Relaxed surfaces of RbYBr4 (C2/c)

Miller indices refer to the conventional cell with roughly a = 10.6 Å, b = 15.2 Å, c = 7.2 Å, beta = 112.7°. A slab's termination, or an adsorbate's site, needn't be the most stable one. Unless it was free, the lattice is the bulk crystal's, which may come from another functional.

A (100) slab (24 Br, 6 Rb and 6 Y atoms), relaxed in r2SCAN+rVV10:
36
Lattice="7.1906 0 0 0 15.2066 0 0 0 29.0667" pbc="T T F"
Br 6.242 3.092 8.007
Br 2.646 12.115 8.007
Br 3.027 0.953 8.146
Br 6.622 14.254 8.146
Y 5.409 1.138 9.663
Rb 1.81 3.934 9.666
Rb 5.406 11.273 9.666
Y 1.814 14.068 9.663
Br 0.598 0.994 11.183
Br 4.193 14.213 11.183
Br 4.397 2.892 11.476
Br 0.802 12.315 11.476
Br 0.626 4.674 12.767
Br 4.222 10.533 12.767
Br 4.446 6.604 13.024
Br 0.851 8.602 13.024
Rb 3.239 3.486 14.533
Y 6.834 6.485 14.533
Y 3.239 8.722 14.533
Rb 6.834 11.721 14.533
Br 2.032 6.604 16.043
Br 5.627 8.602 16.043
Br 5.851 4.674 16.3
Br 2.256 10.533 16.3
Br 2.081 2.892 17.59
Br 5.676 12.315 17.59
Br 5.88 0.994 17.884
Br 2.285 14.213 17.884
Y 1.069 1.138 19.403
Rb 4.667 3.934 19.4
Rb 1.072 11.273 19.4
Y 4.664 14.068 19.403
Br 3.451 0.953 20.92
Br 7.046 14.254 20.92
Br 0.236 3.092 21.06
Br 3.831 12.115 21.06

A (010) slab (16 Br, 4 Rb and 4 Y atoms), relaxed in r2SCAN+rVV10:
24
Lattice="7.1906 0 0 4.308 9.698 0 0 0 31.7624" pbc="T T F"
Rb 5.393 0 8.34
Br 2.698 1.746 9.083
Br 5.206 7.952 9.083
Y 1.798 0 10.956
Br 6.613 1.54 11.137
Br 8.481 8.157 11.137
Br 3.016 1.51 13.063
Br 4.887 8.188 13.063
Y 5.393 0 13.238
Br 6.372 1.726 15.074
Br 8.722 7.972 15.074
Rb 7.547 4.849 15.49
Rb 1.798 0 16.272
Br 2.972 3.123 16.689
Br 4.931 6.575 16.689
Y 3.952 4.849 18.524
Br 6.328 3.339 18.699
Br 8.766 6.359 18.699
Br 2.732 3.309 20.625
Br 5.171 6.389 20.625
Y 7.547 4.849 20.806
Br 6.647 3.103 22.679
Br 8.447 6.595 22.679
Rb 3.952 4.849 23.422

A (331) slab (40 Br, 10 Rb and 10 Y atoms), relaxed in r2SCAN+rVV10 with the first 30 atoms held:
60
Lattice="9.2716 0 0 -1.8128 25.3169 0 0 0 29.7452" pbc="T T F"
Br 0.635 3.97 12.501
Y 7.107 4.565 12.544
Rb 0.463 13.066 12.468
Y 8.095 8.673 12.683
Br 5.295 9.268 12.726
Rb 5.467 0.172 12.76
Br 1.466 8.168 13.011
Br 6.084 13.289 12.974
Br 6.8 17.118 12.975
Br 6.732 2.739 14.512
Br 7.448 6.568 14.513
Br 2.794 11.689 14.476
Rb -1.207 19.685 14.726
Br 8.236 10.589 14.76
Y 5.437 11.184 14.803
Y 6.424 15.292 14.942
Rb 3.797 6.791 15.019
Br 3.625 15.887 14.985
Br 4.413 19.908 15.232
Br 5.129 23.737 15.234
Br -0.205 14.787 15.269
Br 1.124 18.308 16.735
Br 5.062 9.358 16.77
Br 5.778 13.187 16.772
Rb 8.206 0.987 16.985
Br 6.566 17.208 17.019
Y 3.766 17.803 17.062
Y 4.754 21.911 17.201
Br 1.954 22.506 17.244
Rb 2.126 13.41 17.278
Rb 1.536 24.549 8.124
Br 0.987 3.88 8.419
Br 9.254 0.106 8.484
Br -0.364 22.013 9.154
Br 4.283 23.586 9.814
Rb 2.051 6.459 10.259
Y 0.501 2.121 10.383
Y 6.911 23.296 10.416
Br 6.976 2.636 10.475
Br 3.111 1.354 10.669
Br 7.762 6.646 10.707
Br -0.713 10.442 10.692
Br 4.453 5.027 12.185
Br 6.55 21.474 12.293
Br 7.332 25.305 12.278
Br 4.529 1.171 17.468
Br 5.311 5.002 17.453
Br 7.408 21.449 17.56
Br 4.1 19.83 19.038
Br 3.303 16.034 19.053
Br -0.522 25.122 19.076
Y 4.95 3.18 19.33
Br 4.885 23.84 19.271
Y 2.089 24.355 19.363
Rb 0.539 20.017 19.487
Br 7.578 2.891 19.931
Br 2.954 4.463 20.591
Br 4.42 1.053 21.261
Br 1.603 22.596 21.327
Rb 1.054 1.927 21.621

A (33-1) slab (32 Br, 8 Rb and 8 Y atoms), relaxed in r2SCAN+rVV10 with the first 24 atoms held:
48
Lattice="9.2716 0 0 1.0612 19.7728 0 0 0 30.7351" pbc="T T F"
Br 2.301 4.584 13.248
Br 9.072 7.545 13.634
Br 2.765 18.113 13.625
Rb 2.962 11.325 13.734
Y 8.93 4.727 13.832
Br 8.589 1.919 13.893
Y 6.272 8.009 14.01
Br 6.613 10.816 13.95
Rb 2.969 1.41 14.109
Br 6.131 5.19 14.209
Br 4.226 14.395 14.218
Br 3.629 8.152 14.595
Br 0.631 10.952 16.14
Br 9.305 4.708 16.517
Br 7.401 13.913 16.526
Rb 1.291 17.693 16.627
Y 7.259 11.095 16.725
Br 6.919 8.287 16.785
Br 4.942 17.184 16.842
Y 4.602 14.376 16.903
Rb 1.298 7.778 17.001
Br 1.495 0.99 17.111
Br 4.46 11.558 17.101
Br 1.959 14.52 17.487
Br 7.484 1.392 8.459
Rb 7.698 17.925 8.521
Br 1.461 16.566 9.081
Br 4.972 17.9 10.341
Br 1.434 1.221 10.657
Br 8.261 4.443 11.025
Rb 4.713 5.048 10.969
Y 2.401 18.252 10.969
Y 7.878 1.656 11.122
Br 5.858 8.125 11.339
Br 8.881 18.669 11.619
Br 5.238 1.843 11.692
Br 8.294 17.261 19.043
Br 4.65 0.434 19.116
Br 7.674 10.978 19.396
Y 5.654 17.448 19.613
Br 5.27 14.66 19.71
Y 1.859 0.852 19.766
Rb 8.819 14.055 19.766
Br 2.826 17.883 20.079
Br 8.56 1.203 20.394
Br 2.799 2.537 21.654
Rb 5.833 1.179 22.214
Br 6.048 17.712 22.276
